Relaxed surfaces of Sc7Co2Te2 (Imm2)

Miller indices refer to the conventional cell with roughly a = 3.7 Å, b = 14.6 Å, c = 8.9 Å. A slab's termination, or an adsorbate's site, needn't be the most stable one. Unless it was free, the lattice is the bulk crystal's, which may come from another functional.

A (011) slab (4 Co, 14 Sc and 4 Te atoms), relaxed in RPBE with the first 10 atoms held:
22
Lattice="3.6877 0 0 -1.8439 8.5985 0 0 0 28.3941" pbc="T T F"
Sc 1.844 2.927 10.468
Co 1.844 5.971 12.172
Te 0 1.579 12.441
Sc 0 7.808 12.748
Sc 0 4.434 13.278
Sc 1.844 6.434 15.116
Sc 0 1.031 15.366
Te 1.844 3.461 15.509
Co 0 7.947 16.236
Sc 0 4.708 17.542
Sc 1.844 1.796 7.592
Te 0 7.405 7.653
Sc 1.844 4.996 7.765
Co 0 3.266 8.664
Sc 1.844 8.57 9.822
Sc 0 5.709 10.289
Sc 1.844 1.714 17.88
Sc 1.844 7.619 18.237
Co 0 1.879 19.603
Sc 1.844 3.879 20.184
Te 0 6.237 20.34
Sc 1.844 0.649 20.819

A (011) slab (4 Co, 14 Sc and 4 Te atoms), relaxed in RPBE with the first 15 atoms held:
22
Lattice="3.6877 0 0 -1.8439 8.5985 0 0 0 28.3941" pbc="T T F"
Sc 1.844 0.649 6.325
Te 0 6.237 6.805
Sc 1.844 3.879 6.96
Co 0 1.879 7.541
Sc 1.844 7.619 8.907
Sc 1.844 1.714 9.264
Sc 0 4.708 9.602
Co 0 7.947 10.908
Te 1.844 3.461 11.635
Sc 0 1.031 11.778
Sc 1.844 6.434 12.028
Sc 0 4.434 13.866
Sc 0 7.808 14.396
Te 0 1.579 14.703
Co 1.844 5.971 14.972
Sc 1.844 2.987 16.599
Sc 0 5.747 16.851
Sc 0 0 17.309
Co 0 3.32 18.425
Sc 1.844 5.04 19.355
Sc 1.844 1.85 19.493
Te 0 7.451 19.482

A (011) slab with N added as an adsorbate (8 Co, 1 N, 28 Sc and 8 Te atoms), relaxed in RPBE with the first 30 atoms held:
45
Lattice="7.3755 0 0 -1.8439 8.5985 0 0 0 28.3941" pbc="T T F"
Sc 1.844 0.649 6.325
Sc 5.532 0.649 6.325
Te 0 6.237 6.805
Te 3.688 6.237 6.805
Sc 1.844 3.879 6.96
Sc 5.532 3.879 6.96
Co 0 1.879 7.541
Co 3.688 1.879 7.541
Sc 1.844 7.619 8.907
Sc 5.532 7.619 8.907
Sc 1.844 1.714 9.264
Sc 5.532 1.714 9.264
Sc 0 4.708 9.602
Sc 3.688 4.708 9.602
Co 0 7.947 10.908
Co 3.688 7.947 10.908
Te 1.844 3.461 11.635
Te 5.532 3.461 11.635
Sc 0 1.031 11.778
Sc 3.688 1.031 11.778
Sc 1.844 6.434 12.028
Sc 5.532 6.434 12.028
Sc 0 4.434 13.866
Sc 3.688 4.434 13.866
Sc 0 7.808 14.396
Sc 3.688 7.808 14.396
Te 0 1.579 14.703
Te 3.688 1.579 14.703
Co 1.844 5.971 14.972
Co 5.532 5.971 14.972
Sc 5.488 3.033 16.549
Sc 1.889 3.022 16.553
Sc 0.004 5.78 16.832
Sc 3.676 5.72 16.929
Sc 7.344 0.002 17.287
Sc 3.725 0.075 17.373
Co 0.003 3.5 18.118
Co 3.689 3.338 18.532
Sc 1.645 4.911 19.546
Sc 5.697 4.938 19.503
Te 3.697 7.449 19.498
Te 0.005 7.52 19.463
Sc 1.628 1.962 19.619
Sc 5.772 1.967 19.614
N 0.022 3.367 20.102

A (011) slab with N added as an adsorbate (8 Co, 1 N, 28 Sc and 8 Te atoms), relaxed in RPBE with the first 32 atoms held:
45
Lattice="7.3755 0 0 -1.8439 8.5985 0 0 0 28.3941" pbc="T T F"
Sc 1.844 1.796 6.342
Sc 5.532 1.796 6.342
Te 0 7.405 6.403
Te 3.688 7.405 6.403
Sc 1.844 4.996 6.515
Sc 5.532 4.996 6.515
Co 0 3.266 7.414
Co 3.688 3.266 7.414
Sc 1.844 8.57 8.572
Sc 5.532 8.57 8.572
Sc 0 5.709 9.039
Sc 3.688 5.709 9.039
Sc 1.844 2.927 9.218
Sc 5.532 2.927 9.218
Co 1.844 5.971 10.922
Co 5.532 5.971 10.922
Te 0 1.579 11.191
Te 3.688 1.579 11.191
Sc 0 7.808 11.498
Sc 3.688 7.808 11.498
Sc 0 4.434 12.028
Sc 3.688 4.434 12.028
Sc 1.844 6.434 13.866
Sc 5.532 6.434 13.866
Sc 0 1.031 14.116
Sc 3.688 1.031 14.116
Te 1.844 3.461 14.259
Te 5.532 3.461 14.259
Co 0 7.947 14.986
Co 3.688 7.947 14.986
Sc 0 4.708 16.292
Sc 3.688 4.708 16.292
Sc 1.971 1.694 16.626
Sc 5.408 1.702 16.633
Sc 5.527 7.65 16.992
Sc 1.857 7.554 17.065
N 3.693 0.8 18.124
Co 0.009 2.134 18.165
Co 3.684 2.764 18.197
Sc 1.842 4.206 18.955
Sc 5.533 4.199 18.954
Te -0.017 6.493 19.217
Te 3.711 6.523 19.26
Sc 1.995 0.869 19.425
Sc 5.391 0.882 19.433

A (011) slab (8 Co, 28 Sc and 8 Te atoms), relaxed in RPBE with the first 32 atoms held:
44
Lattice="7.3755 0 0 -1.8439 8.5985 0 0 0 28.3941" pbc="T T F"
Sc 1.844 1.796 6.342
Sc 5.532 1.796 6.342
Te 0 7.405 6.403
Te 3.688 7.405 6.403
Sc 1.844 4.996 6.515
Sc 5.532 4.996 6.515
Co 0 3.266 7.414
Co 3.688 3.266 7.414
Sc 1.844 8.57 8.572
Sc 5.532 8.57 8.572
Sc 0 5.709 9.039
Sc 3.688 5.709 9.039
Sc 1.844 2.927 9.218
Sc 5.532 2.927 9.218
Co 1.844 5.971 10.922
Co 5.532 5.971 10.922
Te 0 1.579 11.191
Te 3.688 1.579 11.191
Sc 0 7.808 11.498
Sc 3.688 7.808 11.498
Sc 0 4.434 12.028
Sc 3.688 4.434 12.028
Sc 1.844 6.434 13.866
Sc 5.532 6.434 13.866
Sc 0 1.031 14.116
Sc 3.688 1.031 14.116
Te 1.844 3.461 14.259
Te 5.532 3.461 14.259
Co 0 7.947 14.986
Co 3.688 7.947 14.986
Sc 0 4.708 16.292
Sc 3.688 4.708 16.292
Sc 1.843 1.718 16.632
Sc 5.532 1.718 16.632
Sc 1.844 7.619 16.988
Sc 5.531 7.618 16.987
Co -0.001 1.885 18.357
Co 3.688 1.877 18.356
Sc 1.842 3.881 18.935
Sc 5.533 3.881 18.936
Te 0 6.239 19.086
Te 3.687 6.237 19.085
Sc 1.845 0.65 19.57
Sc 5.531 0.65 19.569

A (011) slab with H added as an adsorbate (8 Co, 1 H, 28 Sc and 8 Te atoms), relaxed in RPBE with the first 32 atoms held:
45
Lattice="7.3755 0 0 -1.8439 8.5985 0 0 0 28.3941" pbc="T T F"
Sc 1.844 1.796 6.342
Sc 5.532 1.796 6.342
Te 0 7.405 6.403
Te 3.688 7.405 6.403
Sc 1.844 4.996 6.515
Sc 5.532 4.996 6.515
Co 0 3.266 7.414
Co 3.688 3.266 7.414
Sc 1.844 8.57 8.572
Sc 5.532 8.57 8.572
Sc 0 5.709 9.039
Sc 3.688 5.709 9.039
Sc 1.844 2.927 9.218
Sc 5.532 2.927 9.218
Co 1.844 5.971 10.922
Co 5.532 5.971 10.922
Te 0 1.579 11.191
Te 3.688 1.579 11.191
Sc 0 7.808 11.498
Sc 3.688 7.808 11.498
Sc 0 4.434 12.028
Sc 3.688 4.434 12.028
Sc 1.844 6.434 13.866
Sc 5.532 6.434 13.866
Sc 0 1.031 14.116
Sc 3.688 1.031 14.116
Te 1.844 3.461 14.259
Te 5.532 3.461 14.259
Co 0 7.947 14.986
Co 3.688 7.947 14.986
Sc 0 4.708 16.292
Sc 3.688 4.708 16.292
Sc 1.847 1.682 16.622
Sc 5.529 1.734 16.64
Sc 1.851 7.564 16.989
Sc 5.524 7.589 16.973
H 1.845 5.194 17.055
Co 0.02 2.058 18.338
Co 3.667 2.053 18.341
Sc 1.841 4.016 18.91
Sc 5.532 3.995 18.922
Te -0.019 6.363 19.162
Te 3.703 6.362 19.176
Sc 1.848 0.779 19.57
Sc 5.528 0.784 19.551

A (011) slab with H added as an adsorbate (8 Co, 1 H, 28 Sc and 8 Te atoms), relaxed in RPBE with the first 32 atoms held:
45
Lattice="7.3755 0 0 -1.8439 8.5985 0 0 0 28.3941" pbc="T T F"
Sc 1.844 1.796 6.342
Sc 5.532 1.796 6.342
Te 0 7.405 6.403
Te 3.688 7.405 6.403
Sc 1.844 4.996 6.515
Sc 5.532 4.996 6.515
Co 0 3.266 7.414
Co 3.688 3.266 7.414
Sc 1.844 8.57 8.572
Sc 5.532 8.57 8.572
Sc 0 5.709 9.039
Sc 3.688 5.709 9.039
Sc 1.844 2.927 9.218
Sc 5.532 2.927 9.218
Co 1.844 5.971 10.922
Co 5.532 5.971 10.922
Te 0 1.579 11.191
Te 3.688 1.579 11.191
Sc 0 7.808 11.498
Sc 3.688 7.808 11.498
Sc 0 4.434 12.028
Sc 3.688 4.434 12.028
Sc 1.844 6.434 13.866
Sc 5.532 6.434 13.866
Sc 0 1.031 14.116
Sc 3.688 1.031 14.116
Te 1.844 3.461 14.259
Te 5.532 3.461 14.259
Co 0 7.947 14.986
Co 3.688 7.947 14.986
Sc 0 4.708 16.292
Sc 3.688 4.708 16.292
Sc 1.81 1.731 16.658
Sc 5.565 1.726 16.656
Sc 1.846 7.637 16.972
Sc 5.53 7.595 16.973
Co 3.691 1.869 18.358
Co -0.003 1.956 18.554
Sc 1.837 3.892 18.959
Sc 5.537 3.894 18.96
Te 3.685 6.233 19.09
Te 0.002 6.256 19.077
Sc 1.888 0.633 19.576
Sc 5.49 0.62 19.573
H -0.001 2.901 19.857

A (011) slab with H added as an adsorbate (8 Co, 1 H, 28 Sc and 8 Te atoms), relaxed in RPBE with the first 30 atoms held:
45
Lattice="7.3755 0 0 -1.8439 8.5985 0 0 0 28.3941" pbc="T T F"
Sc 1.844 0.649 6.325
Sc 5.532 0.649 6.325
Te 0 6.237 6.805
Te 3.688 6.237 6.805
Sc 1.844 3.879 6.96
Sc 5.532 3.879 6.96
Co 0 1.879 7.541
Co 3.688 1.879 7.541
Sc 1.844 7.619 8.907
Sc 5.532 7.619 8.907
Sc 1.844 1.714 9.264
Sc 5.532 1.714 9.264
Sc 0 4.708 9.602
Sc 3.688 4.708 9.602
Co 0 7.947 10.908
Co 3.688 7.947 10.908
Te 1.844 3.461 11.635
Te 5.532 3.461 11.635
Sc 0 1.031 11.778
Sc 3.688 1.031 11.778
Sc 1.844 6.434 12.028
Sc 5.532 6.434 12.028
Sc 0 4.434 13.866
Sc 3.688 4.434 13.866
Sc 0 7.808 14.396
Sc 3.688 7.808 14.396
Te 0 1.579 14.703
Te 3.688 1.579 14.703
Co 1.844 5.971 14.972
Co 5.532 5.971 14.972
Sc 1.852 2.959 16.614
Sc 5.524 2.957 16.614
Sc -0.001 5.714 16.838
Sc 3.688 5.721 16.847
Sc 1.848 8.559 17.304
Sc 5.525 8.556 17.288
Co -0.004 3.306 18.439
Co 3.686 3.288 18.565
Sc 1.815 4.998 19.364
Sc 5.558 4.992 19.367
Sc 1.817 1.797 19.492
Sc 5.549 1.79 19.496
Te -0.004 7.421 19.46
Te 3.689 7.398 19.489
H 3.685 2.953 20.173

A (011) slab with OH added as an adsorbate (8 Co, 1 H, 1 O, 28 Sc and 8 Te atoms), relaxed in RPBE with the first 32 atoms held:
46
Lattice="7.3755 0 0 -1.8439 8.5985 0 0 0 28.3941" pbc="T T F"
Sc 1.844 1.796 6.342
Sc 5.532 1.796 6.342
Te 0 7.405 6.403
Te 3.688 7.405 6.403
Sc 1.844 4.996 6.515
Sc 5.532 4.996 6.515
Co 0 3.266 7.414
Co 3.688 3.266 7.414
Sc 1.844 8.57 8.572
Sc 5.532 8.57 8.572
Sc 0 5.709 9.039
Sc 3.688 5.709 9.039
Sc 1.844 2.927 9.218
Sc 5.532 2.927 9.218
Co 1.844 5.971 10.922
Co 5.532 5.971 10.922
Te 0 1.579 11.191
Te 3.688 1.579 11.191
Sc 0 7.808 11.498
Sc 3.688 7.808 11.498
Sc 0 4.434 12.028
Sc 3.688 4.434 12.028
Sc 1.844 6.434 13.866
Sc 5.532 6.434 13.866
Sc 0 1.031 14.116
Sc 3.688 1.031 14.116
Te 1.844 3.461 14.259
Te 5.532 3.461 14.259
Co 0 7.947 14.986
Co 3.688 7.947 14.986
Sc 0 4.708 16.292
Sc 3.688 4.708 16.292
Sc 1.889 1.722 16.649
Sc 5.487 1.722 16.653
Sc 5.533 7.593 16.943
Sc 1.845 7.552 16.967
Co 0.002 2.304 18.197
Co 3.687 2.42 18.266
Sc 1.86 4.15 18.899
Sc 5.516 4.152 18.899
Te -0.002 6.49 19.122
Te 3.689 6.515 19.135
Sc 1.614 0.92 19.693
Sc 5.777 0.924 19.702
O 0.012 0.55 21.039
H 5.541 8.342 21.581

A (011) slab with OH added as an adsorbate (8 Co, 1 H, 1 O, 28 Sc and 8 Te atoms), relaxed in RPBE with the first 30 atoms held:
46
Lattice="7.3755 0 0 -1.8439 8.5985 0 0 0 28.3941" pbc="T T F"
Sc 1.844 0.649 6.325
Sc 5.532 0.649 6.325
Te 0 6.237 6.805
Te 3.688 6.237 6.805
Sc 1.844 3.879 6.96
Sc 5.532 3.879 6.96
Co 0 1.879 7.541
Co 3.688 1.879 7.541
Sc 1.844 7.619 8.907
Sc 5.532 7.619 8.907
Sc 1.844 1.714 9.264
Sc 5.532 1.714 9.264
Sc 0 4.708 9.602
Sc 3.688 4.708 9.602
Co 0 7.947 10.908
Co 3.688 7.947 10.908
Te 1.844 3.461 11.635
Te 5.532 3.461 11.635
Sc 0 1.031 11.778
Sc 3.688 1.031 11.778
Sc 1.844 6.434 12.028
Sc 5.532 6.434 12.028
Sc 0 4.434 13.866
Sc 3.688 4.434 13.866
Sc 0 7.808 14.396
Sc 3.688 7.808 14.396
Te 0 1.579 14.703
Te 3.688 1.579 14.703
Co 1.844 5.971 14.972
Co 5.532 5.971 14.972
Sc 1.813 2.957 16.641
Sc 5.562 2.957 16.641
Sc -0.003 5.713 16.829
Sc 3.69 5.739 16.834
Sc 7.37 0.006 17.346
Sc 1.849 8.549 17.266
Co 3.688 3.374 18.341
Co -0.001 3.332 18.472
Sc 1.816 5.037 19.296
Sc 5.561 5.028 19.3
Te 3.688 7.428 19.444
Te 0 7.45 19.434
Sc 2.075 1.85 19.711
Sc 5.304 1.845 19.709
O 3.691 1.52 21.069
H 3.692 0.697 21.588

A (011) slab with OH added as an adsorbate (8 Co, 1 H, 1 O, 28 Sc and 8 Te atoms), relaxed in RPBE with the first 32 atoms held:
46
Lattice="7.3755 0 0 -1.8439 8.5985 0 0 0 28.3941" pbc="T T F"
Sc 1.844 1.796 6.342
Sc 5.532 1.796 6.342
Te 0 7.405 6.403
Te 3.688 7.405 6.403
Sc 1.844 4.996 6.515
Sc 5.532 4.996 6.515
Co 0 3.266 7.414
Co 3.688 3.266 7.414
Sc 1.844 8.57 8.572
Sc 5.532 8.57 8.572
Sc 0 5.709 9.039
Sc 3.688 5.709 9.039
Sc 1.844 2.927 9.218
Sc 5.532 2.927 9.218
Co 1.844 5.971 10.922
Co 5.532 5.971 10.922
Te 0 1.579 11.191
Te 3.688 1.579 11.191
Sc 0 7.808 11.498
Sc 3.688 7.808 11.498
Sc 0 4.434 12.028
Sc 3.688 4.434 12.028
Sc 1.844 6.434 13.866
Sc 5.532 6.434 13.866
Sc 0 1.031 14.116
Sc 3.688 1.031 14.116
Te 1.844 3.461 14.259
Te 5.532 3.461 14.259
Co 0 7.947 14.986
Co 3.688 7.947 14.986
Sc 0 4.708 16.292
Sc 3.688 4.708 16.292
Sc 1.845 1.706 16.644
Sc 5.53 1.71 16.61
Sc 1.843 7.598 16.99
Sc 5.533 7.606 16.996
Co -0.021 1.988 18.304
Co 3.708 2.02 18.302
Sc 1.851 3.93 18.915
Sc 5.526 3.919 18.896
Te 0.001 6.255 19.035
Te 3.688 6.3 19.113
Sc 5.534 0.71 19.557
Sc 1.847 0.668 19.796
O 1.859 0.63 21.689
H 1.865 0.711 22.648
